Relaxed surfaces of Rb2Zr3MnO2F12 (Imm2)

Miller indices refer to the conventional cell with roughly a = 8.1 Å, b = 6.7 Å, c = 10.9 Å. A slab's termination, or an adsorbate's site, needn't be the most stable one. Unless it was free, the lattice is the bulk crystal's, which may come from another functional.

A (001) slab (48 F, 4 Mn, 8 O, 8 Rb and 12 Zr atoms), relaxed in r2SCAN+rVV10+U with the first 24 atoms held:
80
Lattice="10.4799 0 0 -1.955 10.2959 0 0 0 26.8378" pbc="T T F"
F 1.356 1.638 11.774
F 2.906 3.51 11.774
F 5.619 6.786 11.774
F 7.169 8.658 11.774
F 6.091 1.028 11.856
F 8.651 4.12 11.856
F -0.126 6.176 11.856
F 2.433 9.267 11.856
F 0 0 13.369
Rb 3.7 1.275 13.419
Rb 0.562 3.873 13.419
F 4.262 5.148 13.369
Rb 7.963 6.423 13.419
Rb 4.825 9.021 13.419
F 7.371 2.574 13.459
F 1.154 7.722 13.459
F 6.078 1.012 14.99
F 1.329 1.605 14.973
F 2.933 3.543 14.973
F 8.664 4.136 14.99
F -0.14 6.16 14.99
F 5.591 6.753 14.973
F 7.196 8.691 14.973
F 2.447 9.284 14.99
Rb 8.966 1.254 8.133
F 1.661 2.963 8.103
Rb 2.748 6.402 8.133
F 5.924 8.111 8.103
F 0.855 0.981 9.524
F 6.57 1.504 9.469
F 8.273 3.561 9.469
F 3.458 4.125 9.524
F 5.118 6.128 9.524
F 0.353 6.652 9.469
F 2.055 8.709 9.469
F 7.721 9.273 9.524
F 3.626 1.336 9.997
Zr 2.082 2.615 9.988
F 7.889 6.484 9.997
Zr 6.344 7.763 9.988
Mn 5.208 0.026 10.216
Mn 9.471 5.174 10.216
F 0.575 3.862 10.408
F 4.838 9.01 10.408
O 8.955 1.263 11.112
O 2.737 6.41 11.112
Zr 7.376 2.57 11.175
O 5.826 3.853 11.227
Zr 1.158 7.718 11.175
O -0.392 9.001 11.227
Zr 4.288 5.127 11.345
Zr -1.929 10.275 11.345
Zr 7.391 2.557 15.496
Mn 4.268 5.144 15.542
Zr 1.174 7.705 15.496
Mn -1.95 10.292 15.542
F 8.915 1.295 15.572
F 2.697 6.443 15.572
F 5.849 3.834 15.69
F -0.368 8.982 15.689
O 3.701 1.275 16.59
Zr 2.123 2.581 16.611
O 0.563 3.872 16.621
O 7.963 6.423 16.59
Zr 6.386 7.728 16.611
O 4.825 9.02 16.621
Zr 5.234 0.004 16.888
Zr 9.497 5.152 16.888
F 6.592 1.649 17.24
F 8.134 3.512 17.24
F 0.375 6.797 17.24
F 1.916 8.66 17.24
F 0.986 1.079 17.469
F 3.386 3.978 17.47
F 5.249 6.227 17.469
F 7.648 9.126 17.47
Rb 5.811 3.864 18.731
Rb -0.406 9.012 18.731
F 5.11 0.107 18.842
F 9.373 5.255 18.842

A (010) slab (96 F, 8 Mn, 16 O, 16 Rb and 24 Zr atoms), relaxed in r2SCAN+rVV10+U:
160
Lattice="10.9378 0 0 0 16.144 0 0 0 28.5957" pbc="T T F"
F 8.791 0.004 7.899
F 2.233 4.023 7.867
F 8.791 8.076 7.899
F 2.233 12.095 7.867
F 1.802 0.006 7.966
F 8.974 4.033 7.999
F 1.802 8.078 7.966
F 8.974 12.105 7.999
F 5.441 0 8.697
F 5.441 8.072 8.697
Rb 10.88 1.919 8.839
Rb 10.879 6.157 8.835
Rb 10.88 9.991 8.839
Rb 10.878 14.229 8.835
F 5.456 4.037 8.853
F 5.456 12.109 8.853
Mn 3.294 0.001 9.251
Zr 7.378 0.001 9.275
Zr 3.482 4.035 9.349
F 3.56 6.011 9.339
Mn 3.294 8.073 9.251
Zr 7.378 8.073 9.275
Zr 3.482 12.107 9.349
F 3.56 14.083 9.339
F 3.571 2.06 9.364
F 3.57 10.132 9.363
O 7.406 14.127 9.45
O 7.403 2.018 9.458
Zr 7.624 4.037 9.467
O 7.406 6.055 9.45
O 7.403 10.09 9.458
Zr 7.624 12.109 9.467
F 1.681 4.04 10.441
F 1.681 12.112 10.441
F 9.3 0 10.545
F 9.3 8.072 10.545
F 9.358 4.038 10.582
F 1.509 8.068 10.597
F 9.358 12.11 10.582
F 1.509 16.14 10.597
F 3.922 8.065 11.303
F 3.922 16.137 11.303
F 3.958 4.044 11.354
F 6.975 4.041 11.438
F 7.047 8.068 11.416
F 3.958 12.116 11.354
F 6.975 12.113 11.438
F 7.047 16.14 11.416
Zr 2.196 0 12.56
Zr 8.843 0.001 12.579
F 10.866 0 12.587
F 8.663 1.973 12.638
O 2.312 2.052 12.58
F 0.051 4.036 12.644
Zr 2.056 4.036 12.631
O 2.309 6.02 12.59
F 8.665 6.101 12.649
Zr 2.196 8.072 12.56
Zr 8.843 8.073 12.579
F 10.866 8.072 12.587
F 8.663 10.045 12.638
O 2.312 10.124 12.58
F 0.051 12.108 12.644
Zr 2.056 12.108 12.631
O 2.309 14.092 12.59
F 8.665 14.173 12.649
Rb 5.455 2.029 12.679
Mn 8.822 4.036 12.717
Rb 5.457 6.043 12.7
Rb 5.455 10.101 12.679
Mn 8.822 12.108 12.717
Rb 5.457 14.115 12.7
F 3.913 0.004 13.831
F 7.103 0.006 13.847
F 3.913 8.076 13.831
F 7.103 8.077 13.847
F 3.878 4.031 13.976
F 7.026 4.03 14.04
F 3.878 12.104 13.976
F 7.026 12.102 14.04
F 1.557 0.006 14.556
F 9.347 0.005 14.619
F 1.557 8.078 14.556
F 9.347 8.076 14.619
F 1.634 4.03 14.749
F 1.634 12.103 14.749
F 9.382 4.032 14.764
F 9.382 12.104 14.764
Mn 3.353 0 15.878
Rb 10.924 2.008 15.917
F 3.196 6.007 15.947
Rb 10.926 6.065 15.895
Mn 3.353 8.072 15.878
Rb 10.924 10.08 15.917
F 3.196 14.079 15.947
Rb 10.926 14.137 15.895
F 5.52 0 15.952
Zr 7.525 0 15.965
O 7.781 1.984 16.016
F 3.194 2.063 15.958
Zr 3.374 4.035 16.017
F 5.397 4.036 16.008
Zr 7.664 4.036 16.036
O 7.778 6.088 16.006
F 5.52 8.072 15.952
Zr 7.525 8.072 15.965
F 3.194 10.135 15.958
O 7.781 10.056 16.016
Zr 3.374 12.107 16.017
F 5.397 12.108 16.008
Zr 7.664 12.108 16.036
O 7.778 14.16 16.006
F 1.578 4.04 17.18
F 1.506 8.067 17.158
F 9.427 8.064 17.241
F 1.578 12.112 17.18
F 1.506 16.139 17.158
F 9.427 16.136 17.241
F 9.391 4.044 17.293
F 9.391 12.116 17.293
F 6.978 4.04 17.998
F 3.889 8.07 18.014
F 6.978 12.112 17.998
F 3.889 16.142 18.014
F 3.831 4.036 18.05
F 3.831 12.108 18.05
F 7.15 8.068 18.154
F 7.15 16.14 18.154
Zr 2.155 -0.001 19.129
O 1.934 2.018 19.138
O 1.937 6.053 19.146
Zr 2.155 8.071 19.129
O 1.934 10.09 19.138
O 1.937 14.125 19.146
Zr 8.951 0.001 19.247
F 9.039 1.976 19.232
Zr 8.951 8.073 19.247
F 9.039 10.048 19.232
Zr 1.909 4.035 19.321
Mn 8.763 4.035 19.345
F 9.029 6.097 19.256
Zr 1.909 12.107 19.321
Mn 8.763 12.107 19.345
F 9.029 14.169 19.256
F 10.925 -0.001 19.743
F 10.925 8.071 19.743
Rb 5.411 2.117 19.757
Rb 5.41 5.951 19.761
Rb 5.411 10.189 19.757
Rb 5.41 14.023 19.761
F 10.91 4.036 19.899
F 10.91 12.108 19.899
F 3.505 0.003 20.596
F 7.27 4.03 20.63
F 3.505 8.075 20.596
F 7.27 12.102 20.63
F 7.702 0.013 20.728
F 3.322 4.032 20.697
F 7.702 8.085 20.728
F 3.322 12.104 20.697

A (001) slab (48 F, 4 Mn, 8 O, 8 Rb and 12 Zr atoms), relaxed in r2SCAN+rVV10+U with the first 24 atoms held:
80
Lattice="10.4799 0 0 -1.955 10.2959 0 0 0 25.3238" pbc="T T F"
F 5.24 0 11.815
F -0.977 5.148 11.815
Rb 8.94 1.275 11.865
F 2.131 2.574 11.905
Rb 5.802 3.873 11.865
Rb 2.723 6.423 11.865
F 6.394 7.722 11.905
Rb -0.415 9.021 11.865
F 0.838 1.012 13.436
F 6.569 1.605 13.419
F 8.173 3.543 13.419
F 3.425 4.136 13.436
F 5.1 6.16 13.436
F 0.352 6.753 13.419
F 1.956 8.691 13.419
F 7.687 9.284 13.436
Zr 2.131 2.574 13.933
Zr 6.394 7.722 13.933
Mn 5.24 0 13.989
Mn -0.977 5.148 13.989
F 3.648 1.318 14.111
F 0.614 3.83 14.111
F 7.911 6.466 14.111
F 4.877 8.978 14.111
F 6.15 1.099 7.978
F 1.271 1.535 7.958
F 2.992 3.613 7.958
F 8.593 4.049 7.978
F -0.068 6.247 7.978
F 5.533 6.683 7.958
F 7.254 8.761 7.958
F 2.375 9.197 7.978
F 8.872 1.331 8.335
F 5.871 3.817 8.335
F 2.654 6.479 8.335
F -0.347 8.965 8.335
Mn 0 0 8.637
Zr 7.371 2.574 8.629
Mn 4.262 5.148 8.637
Zr 1.154 7.722 8.629
Zr 2.131 2.574 9.547
Zr 6.394 7.722 9.547
O 3.706 1.269 9.724
O 0.556 3.879 9.725
O 7.969 6.417 9.725
O 4.819 9.027 9.724
Zr 5.24 0 9.789
Zr -0.977 5.148 9.789
F 0.845 1.021 10.314
F 6.604 1.649 10.3
F 8.138 3.499 10.3
F 3.418 4.127 10.314
F 5.107 6.169 10.314
F 0.387 6.797 10.3
F 1.921 8.647 10.3
F 7.68 9.275 10.314
O 9.092 1.433 15.092
O 5.651 3.715 15.092
O 2.874 6.581 15.092
O -0.567 8.863 15.092
Zr 7.371 2.574 15.154
Zr 1.154 7.722 15.154
Zr 0 0 15.271
Zr 4.262 5.148 15.271
F 6.265 0.829 15.74
F 1.476 1.544 15.704
F 2.787 3.604 15.704
F 8.477 4.319 15.74
F 0.047 5.977 15.74
F 5.738 6.692 15.704
F 7.049 8.752 15.704
F 2.26 9.467 15.74
Rb 4.439 1.998 17.183
F 7.371 2.574 17.216
Rb -0.176 3.149 17.183
Rb 8.701 7.146 17.183
F 1.154 7.722 17.216
Rb 4.086 8.298 17.183
F 0 0 17.271
F 4.262 5.148 17.271

A (013) slab (96 F, 8 Mn, 16 O, 16 Rb and 24 Zr atoms), relaxed in r2SCAN+rVV10+U with the first 62 atoms held:
160
Lattice="12.1122 0 0 5.3795 15.2214 0 0 0 28.6239" pbc="T T F"
F 3.442 3.064 11.984
F 6.132 10.675 11.984
O 4.747 0.432 12.311
O 6.111 4.292 12.311
O 7.437 8.043 12.311
O 8.801 11.903 12.311
Zr 5.397 2.373 12.374
Zr 8.086 9.984 12.374
Zr 6.671 6.204 12.512
Zr 9.36 13.814 12.512
Rb 0.966 1.819 12.716
Rb 2.298 5.589 12.716
Rb 3.655 9.43 12.716
Rb 4.987 13.199 12.716
Zr 10.044 5.012 12.931
Zr 12.734 12.622 12.931
Mn 8.674 1.215 12.98
Mn 11.364 8.826 12.98
F 9.308 3.183 13.087
F 10.62 6.897 13.087
F 11.997 10.794 13.087
F 13.31 14.508 13.087
F 10.656 0.515 13.478
F 11.947 4.339 13.466
F 13.346 8.125 13.478
F 14.637 11.95 13.466
F 6.764 1.89 13.906
F 8.245 5.647 13.89
F 9.454 9.501 13.906
F 10.935 13.258 13.89
F 5.765 6.524 14.273
F 8.455 14.135 14.273
F 4.38 2.733 14.351
F 7.069 10.344 14.351
F 2.01 3.57 14.725
F 3.316 7.389 14.683
F 4.699 11.181 14.725
F 6.006 15 14.683
F 10.257 4.936 15.054
F 12.947 12.547 15.054
F 8.974 1.109 15.184
F 11.664 8.72 15.184
O 11.643 2.337 15.512
O 12.969 6.088 15.512
O 14.333 9.947 15.512
O 15.659 13.698 15.512
Zr 10.929 0.418 15.575
Zr 13.618 8.029 15.575
Zr 12.203 4.249 15.713
Zr 14.892 11.859 15.713
Rb 7.83 3.634 15.917
Rb 9.187 7.475 15.917
Rb 10.519 11.244 15.917
Rb 11.877 15.086 15.917
Zr 3.464 3.057 16.132
Zr 6.153 10.667 16.132
Mn 4.784 6.871 16.181
Mn 7.473 14.481 16.181
F 2.727 1.228 16.288
F 4.04 4.942 16.288
F 5.417 8.838 16.288
F 6.73 12.553 16.288
F 5.376 6.632 7.995
F 8.065 14.243 7.995
F 1.657 3.699 8.337
F 4.347 11.31 8.337
F 8.898 1.134 8.411
F 2.943 7.521 8.354
F 11.588 8.745 8.411
F 5.633 15.132 8.354
F 10.307 4.923 8.471
F 12.997 12.534 8.471
O 11.278 2.438 9.346
Zr 12.056 4.303 9.288
O 13.968 10.049 9.346
Zr 14.746 11.913 9.288
Zr 10.571 0.547 9.365
O 12.622 6.241 9.356
Zr 13.261 8.158 9.365
O 15.312 13.851 9.356
Rb 7.976 3.588 9.514
Rb 9.328 7.42 9.514
Rb 10.666 11.199 9.514
Rb 12.017 15.031 9.514
Zr 4.51 6.963 9.677
Zr 7.2 14.574 9.677
F 2.403 1.257 9.888
Mn 3.09 3.187 9.895
F 3.754 5.124 9.914
F 5.093 8.868 9.888
Mn 5.78 10.798 9.895
F 6.444 12.735 9.914
F 5.085 2.484 10.197
F 7.775 10.095 10.197
F 6.447 6.283 10.272
F 9.137 13.894 10.272
F 2.725 7.604 10.751
F 5.414 15.215 10.751
F 13.356 3.837 10.853
F 16.046 11.447 10.853
F 9.598 0.896 11.103
F 10.916 4.701 11.135
F 12.288 8.507 11.103
F 13.606 12.312 11.135
F 7.187 1.74 11.46
F 8.605 5.521 11.517
F 9.876 9.351 11.46
F 11.295 13.131 11.517
F 4.756 6.883 11.858
F 7.445 14.494 11.858
F 5.34 2.394 16.673
F 8.03 10.004 16.673
F 6.65 6.211 16.766
F 9.34 13.821 16.766
F 1.654 3.697 17.099
F 2.947 7.519 17.14
F 4.344 11.307 17.099
F 5.637 15.13 17.14
F 11.329 4.555 17.475
F 14.019 12.165 17.475
F 9.992 0.754 17.55
F 12.681 8.364 17.55
F 7.535 1.619 17.848
F 8.887 5.42 17.806
F 10.225 9.229 17.848
F 11.577 13.03 17.806
F 3.65 2.991 18.262
F 6.34 10.602 18.262
O 5.126 0.365 18.692
O 6.448 4.107 18.692
O 7.816 7.976 18.692
O 9.137 11.718 18.692
Zr 7.144 6.037 18.804
Zr 9.833 13.648 18.804
Zr 5.603 2.301 18.991
F 5.218 6.716 19.046
Zr 8.293 9.912 18.991
F 7.908 14.327 19.046
Rb 0.992 1.808 19.194
Rb 2.331 5.579 19.198
Rb 3.681 9.419 19.194
Rb 5.021 13.19 19.198
Zr 8.942 1.12 19.256
Zr 11.632 8.731 19.256
F 9.623 2.974 19.368
Mn 10.351 4.903 19.366
F 10.994 6.862 19.358
F 12.312 10.585 19.368
Mn 13.041 12.514 19.366
F 13.683 14.472 19.358
F 12.129 4.277 20.047
F 14.819 11.888 20.047
F 10.581 0.538 20.201
F 13.27 8.149 20.201
F 7.315 1.694 20.327
F 8.452 5.575 20.304
F 10.005 9.305 20.327
F 11.142 13.185 20.304
F 4.664 2.633 20.646
F 7.354 10.244 20.646

A (011) slab (48 F, 4 Mn, 8 O, 8 Rb and 12 Zr atoms), relaxed in r2SCAN+rVV10+U with the first 32 atoms held:
80
Lattice="7.574 0 0 -1.0287 13.661 0 0 0 27.2674" pbc="T T F"
F 1.11 0.699 12.021
F 6.421 4.044 11.962
F 4.383 7.53 12.021
F 2.12 10.874 11.962
Zr 2.914 1.835 12.143
Zr 6.187 8.666 12.143
F 3.836 0.088 12.235
F 1.737 3.421 12.235
Mn 0.723 5.225 12.172
F -0.466 6.918 12.235
F 5.009 10.252 12.235
Mn 3.996 12.056 12.172
F 4.168 2.625 13.614
F -0.134 9.455 13.614
F 2.054 6.063 13.653
F 5.327 12.894 13.653
Rb 6.947 2.013 13.916
Rb 4.817 5.395 13.916
Rb 2.646 8.843 13.916
Rb 0.515 12.226 13.916
F 2.183 1.375 14.095
F 5.455 8.205 14.095
F 0.025 4.786 14.241
F 3.298 11.616 14.241
O 4.642 0.573 15.577
O 2.523 3.939 15.577
Zr 1.38 5.638 15.614
O 0.341 7.403 15.577
O 5.795 10.77 15.577
Zr 4.652 12.469 15.614
Zr 3.417 2.152 15.696
Zr 6.69 8.982 15.696
F 6.902 4.342 8.017
F 2.6 11.173 8.017
F 2.797 6.532 8.309
F 6.069 13.363 8.309
Rb 4.374 0.255 8.524
Rb 2.124 3.837 8.53
Rb 0.073 7.085 8.524
Rb 5.396 10.668 8.53
F 4.701 2.958 8.561
F 0.4 9.789 8.561
O 7.235 2.116 9.847
Zr 6.076 3.824 9.805
O 5.036 5.61 9.842
O 2.934 8.947 9.847
Zr 1.774 10.655 9.805
O 0.735 12.44 9.842
Zr 0.457 0.286 10
Zr 3.73 7.116 10
F 2.367 1.49 10.1
F 5.64 8.32 10.1
F 0.294 4.956 10.168
F 3.566 11.787 10.168
F 2.298 6.207 11.039
F 5.57 13.038 11.039
F 4.355 2.745 11.075
F 0.054 9.575 11.075
F 3.199 6.785 15.647
F 6.472 13.616 15.647
F 5.304 3.339 15.793
F 1.003 10.17 15.793
F 2.01 1.267 16.852
F -0.191 4.648 16.885
F 5.283 8.098 16.852
F 3.081 11.478 16.885
Mn 0.378 0.24 17.603
F 1.919 5.979 17.623
Mn 3.651 7.07 17.603
F 5.192 12.809 17.623
F 7.006 2.031 17.842
F 4.136 2.605 17.778
Zr 5.862 3.692 17.823
F 4.857 5.441 17.833
F 2.704 8.861 17.842
F -0.165 9.435 17.778
Zr 1.561 10.523 17.823
F 0.556 12.272 17.833
F 6.113 3.856 19.699
F 1.811 10.687 19.699
